Relaxed surfaces of CaRaSr2Bi4Fr4 (Pmn21)

Miller indices refer to the conventional cell with roughly a = 11.6 Å, b = 9.7 Å, c = 10.0 Å. A slab's termination, or an adsorbate's site, needn't be the most stable one. Unless it was free, the lattice is the bulk crystal's, which may come from another functional.

A (011) slab (16 Bi, 4 Ca, 16 Fr, 4 Ra and 8 Sr atoms), relaxed in r2SCAN+rVV10 with the first 17 atoms held:
48
Lattice="11.6021 0 0 0 13.9127 0 0 0 28.4765" pbc="T T F"
Ca 0 10.998 12.231
Ra 5.801 10.981 12.395
Bi 3.06 3.966 12.88
Bi 8.542 3.966 12.88
Fr 2.886 13.866 13.102
Fr 8.716 13.866 13.102
Fr 0 6.831 13.179
Fr 5.801 6.846 13.163
Fr 2.915 8.999 15.298
Fr 8.687 8.999 15.298
Fr 0 1.979 15.359
Fr 5.801 1.962 15.373
Bi 0 11.864 15.457
Bi 5.801 11.931 15.821
Sr 2.927 4.803 16.166
Sr 8.675 4.803 16.166
Bi 0 6.187 17.096
Fr 2.984 2.66 7.826
Fr 8.618 2.66 7.826
Fr 0 9.023 8.227
Fr 5.801 8.919 8.278
Bi 0 5.269 8.746
Bi 5.801 5.257 8.893
Sr 2.948 12.244 9.45
Sr 8.654 12.244 9.45
Bi 0 13.452 9.98
Bi 5.801 13.864 10.101
Sr 2.878 6.147 10.241
Sr 8.724 6.147 10.241
Ra 0 2.897 11.249
Ca 5.801 3.136 11.218
Bi 2.756 9.457 11.211
Bi 8.846 9.457 11.211
Bi 5.801 6.444 17.297
Sr 2.894 12.796 17.287
Sr 8.708 12.796 17.287
Ra 0 9.581 18.25
Ca 5.801 9.766 18.28
Bi 2.772 2.129 18.375
Bi 8.83 2.129 18.375
Ca 0 3.546 18.785
Ra 5.801 3.59 19.395
Bi 3.042 10.593 19.715
Bi 8.56 10.593 19.715
Fr 2.914 6.868 20.164
Fr 8.688 6.868 20.164
Fr 0 13.257 20.613
Fr 5.801 13.152 20.714

A (210) slab (24 Bi, 6 Ca, 24 Fr, 6 Ra and 12 Sr atoms), relaxed in r2SCAN+rVV10:
72
Lattice="10.0791 0 0 0 22.4166 0 0 0 30.703" pbc="T T F"
Fr 9.293 0.661 8.037
Fr 5.795 6.185 8.019
Fr 5.563 17.632 8.123
Fr 9.613 11.965 8.196
Ra 1.506 4.456 9.425
Bi 6.822 9.509 9.737
Bi 8.367 15.443 9.671
Sr 3.662 21.345 9.794
Sr 3.57 9.964 9.868
Ca 1.368 15.695 9.916
Bi 6.869 20.973 9.938
Bi 8.194 3.931 9.962
Bi 2.102 18.636 10.8
Ra 6.409 12.83 11.046
Bi 2.815 13.068 10.955
Bi 3.12 1.86 11.149
Sr 8.775 18.461 11.079
Sr 8.691 7.139 11.206
Bi 1.974 7.448 11.239
Ca 6.383 1.556 11.257
Fr 5.07 5.274 12.405
Fr 9.938 10.799 12.434
Fr 5.135 16.484 12.359
Fr 10.047 22.153 12.356
Fr 10.069 3.757 13.399
Fr 5.159 9.284 13.444
Fr 9.891 14.869 13.392
Fr 5.165 20.507 13.425
Sr 3.51 13.001 14.421
Ra 1.596 18.606 14.424
Sr 3.584 1.844 14.522
Ca 1.442 7.49 14.518
Bi 6.937 1.437 14.566
Bi 8.317 7.282 14.619
Bi 6.868 12.769 14.739
Bi 8.131 18.229 14.658
Bi 3.092 4.989 16.045
Bi 1.829 10.449 15.964
Bi 3.277 15.936 16.084
Bi 1.897 21.781 16.137
Ca 6.481 15.728 16.185
Sr 8.623 21.374 16.181
Ra 6.636 4.612 16.279
Sr 8.55 10.217 16.282
Fr 0.125 2.711 17.278
Fr 4.852 8.349 17.311
Fr 0.119 13.934 17.259
Fr 5.029 19.461 17.304
Fr 5.007 1.065 18.347
Fr 0.095 6.735 18.344
Fr 4.898 12.419 18.269
Fr 0.031 17.944 18.298
Ca 1.344 21.662 19.445
Bi 7.014 15.77 19.464
Sr 3.651 16.079 19.497
Sr 3.735 4.757 19.624
Bi 8.16 21.358 19.554
Bi 7.855 10.15 19.747
Ra 1.369 10.388 19.657
Bi 7.142 4.582 19.903
Bi 3.155 19.287 20.741
Bi 1.83 2.245 20.765
Ca 6.408 7.523 20.787
Sr 8.61 13.254 20.835
Sr 8.702 1.873 20.909
Bi 3.327 7.775 21.032
Bi 1.782 13.709 20.966
Ra 6.546 18.762 21.278
Fr 4.574 11.253 22.507
Fr 0.524 5.586 22.58
Fr 4.254 0.141 22.666
Fr 0.755 17.033 22.684

A (011) slab (16 Bi, 4 Ca, 16 Fr, 4 Ra and 8 Sr atoms), relaxed in r2SCAN+rVV10 with the first 18 atoms held:
48
Lattice="11.6021 0 0 0 13.9127 0 0 0 30.58" pbc="T T F"
Ra 0 2.952 13.385
Ca 5.801 3.116 13.377
Bi 2.741 9.421 13.421
Bi 8.861 9.421 13.421
Ca 0 10.998 14.35
Ra 5.801 10.981 14.514
Bi 3.06 3.966 14.998
Bi 8.542 3.966 14.998
Fr 2.886 13.866 15.221
Fr 8.716 13.866 15.221
Fr 0 6.831 15.298
Fr 5.801 6.846 15.282
Fr 2.915 8.999 17.417
Fr 8.687 8.999 17.417
Fr 0 1.979 17.477
Fr 5.801 1.962 17.492
Bi 0 11.864 17.576
Bi 5.801 11.931 17.94
Fr 0 1.602 8.582
Fr 3.456 2.611 10.147
Fr 8.146 2.611 10.147
Fr 0 8.961 10.34
Fr 5.801 8.978 10.416
Bi 0 5.075 10.638
Bi 5.801 5.353 11.1
Sr 2.949 12.166 11.555
Sr 8.653 12.166 11.555
Bi 0 13.481 11.942
Bi 5.801 13.845 12.177
Sr 2.822 6.134 12.358
Sr 8.78 6.134 12.358
Sr 2.936 4.829 18.32
Sr 8.666 4.829 18.32
Bi 5.801 6.383 19.348
Bi 0 6.191 19.372
Sr 2.851 12.791 19.509
Sr 8.752 12.791 19.509
Ca 5.801 9.599 20.245
Bi 2.833 2.147 20.358
Bi 8.769 2.147 20.358
Ra 0 9.69 20.56
Ca 0 3.389 20.935
Ra 5.801 3.553 21.502
Bi 3.161 10.397 21.758
Bi 8.442 10.397 21.758
Fr 2.928 6.719 22.308
Fr 8.675 6.719 22.308
Fr 5.801 13.018 22.825

A (001) slab (16 Bi, 4 Ca, 16 Fr, 4 Ra and 8 Sr atoms), relaxed in r2SCAN+rVV10 with the first 28 atoms held:
48
Lattice="9.5903 0 0 0 11.6021 0 0 0 36.77" pbc="T T F"
Fr 0.882 2.886 13.301
Fr 0.882 8.716 13.301
Fr 3.913 0 13.39
Fr 3.912 5.801 13.411
Ca 7.864 0 14.779
Ra 7.971 5.801 14.904
Bi 6.104 2.741 15.281
Bi 6.104 8.861 15.281
Bi 1.208 0 16.375
Bi 1.518 5.801 16.578
Sr 3.146 2.874 16.94
Sr 3.146 8.728 16.94
Fr 8.708 2.915 18.341
Fr 8.708 8.687 18.341
Fr 5.678 5.801 18.429
Fr 5.678 0 18.451
Ca 1.727 5.801 19.818
Ra 1.619 0 19.943
Bi 3.487 3.06 20.32
Bi 3.487 8.542 20.32
Bi 8.382 5.801 21.415
Bi 8.072 0 21.617
Sr 6.445 2.927 21.98
Sr 6.445 8.675 21.98
Fr 0.882 2.886 23.38
Fr 0.882 8.716 23.38
Fr 3.913 0 23.469
Fr 3.912 5.801 23.49
Fr 5.704 5.801 8.395
Fr 5.622 0 8.532
Ra 1.438 0 9.675
Ca 1.658 5.801 10.052
Bi 3.415 3.034 10.179
Bi 3.415 8.568 10.179
Bi 8.342 5.801 11.349
Bi 8.088 0 11.555
Sr 6.46 2.935 11.83
Sr 6.46 8.668 11.83
Ca 7.85 0 24.909
Ra 7.969 5.801 25.081
Bi 6.139 2.732 25.337
Bi 6.139 8.87 25.337
Bi 1.268 0 26.5
Bi 1.571 5.801 26.792
Sr 3.225 2.831 26.864
Sr 3.225 8.771 26.864
Fr 8.7 2.801 28.341
Fr 8.7 8.801 28.341

A (110) slab (16 Bi, 4 Ca, 16 Fr, 4 Ra and 8 Sr atoms), relaxed in r2SCAN+rVV10 with the first 18 atoms held:
48
Lattice="10.0791 0 0 0 15.0526 0 0 0 30.2833" pbc="T T F"
Bi 1.929 7.167 12.353
Fr 0.059 10.921 12.613
Sr 8.628 7.092 12.734
Sr 3.588 13.665 13.887
Fr 5.077 9.796 13.974
Bi 6.968 13.305 14.032
Bi 3.023 2.063 14.225
Ra 6.591 1.801 14.541
Fr 4.989 5.642 14.471
Ra 1.552 8.335 15.742
Fr 10.029 4.494 15.812
Bi 8.063 8.074 16.058
Fr 0.038 0.34 16.309
Bi 1.929 11.883 16.252
Sr 8.628 11.523 16.396
Sr 3.588 3.044 17.55
Fr 5.099 14.267 17.67
Bi 6.968 2.969 17.93
Fr 7.06 11.015 7.161
Ra 1.597 14.371 8.251
Fr 9.991 6.465 8.92
Bi 1.917 2.82 8.991
Bi 8.246 14.066 8.96
Sr 8.824 2.227 9.213
Fr 4.994 5.321 10.028
Bi 6.912 8.967 10.481
Sr 3.642 9.328 10.453
Fr 5.017 1.073 10.649
Bi 3.26 12.518 10.759
Ca 6.511 12.291 10.99
Bi 8.178 3.843 12.047
Ca 1.404 3.888 11.973
Fr 0.068 15 12.278
Fr 5.108 10.189 18.005
Bi 3.139 6.293 18.237
Ca 6.444 6.248 18.31
Ca 1.471 12.898 19.294
Bi 8.299 12.671 19.525
Fr 10.057 9.063 19.634
Sr 8.682 0.808 19.83
Bi 1.872 1.169 19.803
Fr 10.033 4.815 20.255
Sr 3.784 7.909 21.07
Bi 6.957 7.316 21.293
Bi 3.207 11.122 21.324
Fr 4.951 3.671 21.364
Ra 6.637 10.818 22.033
Fr 2.021 14.173 23.123
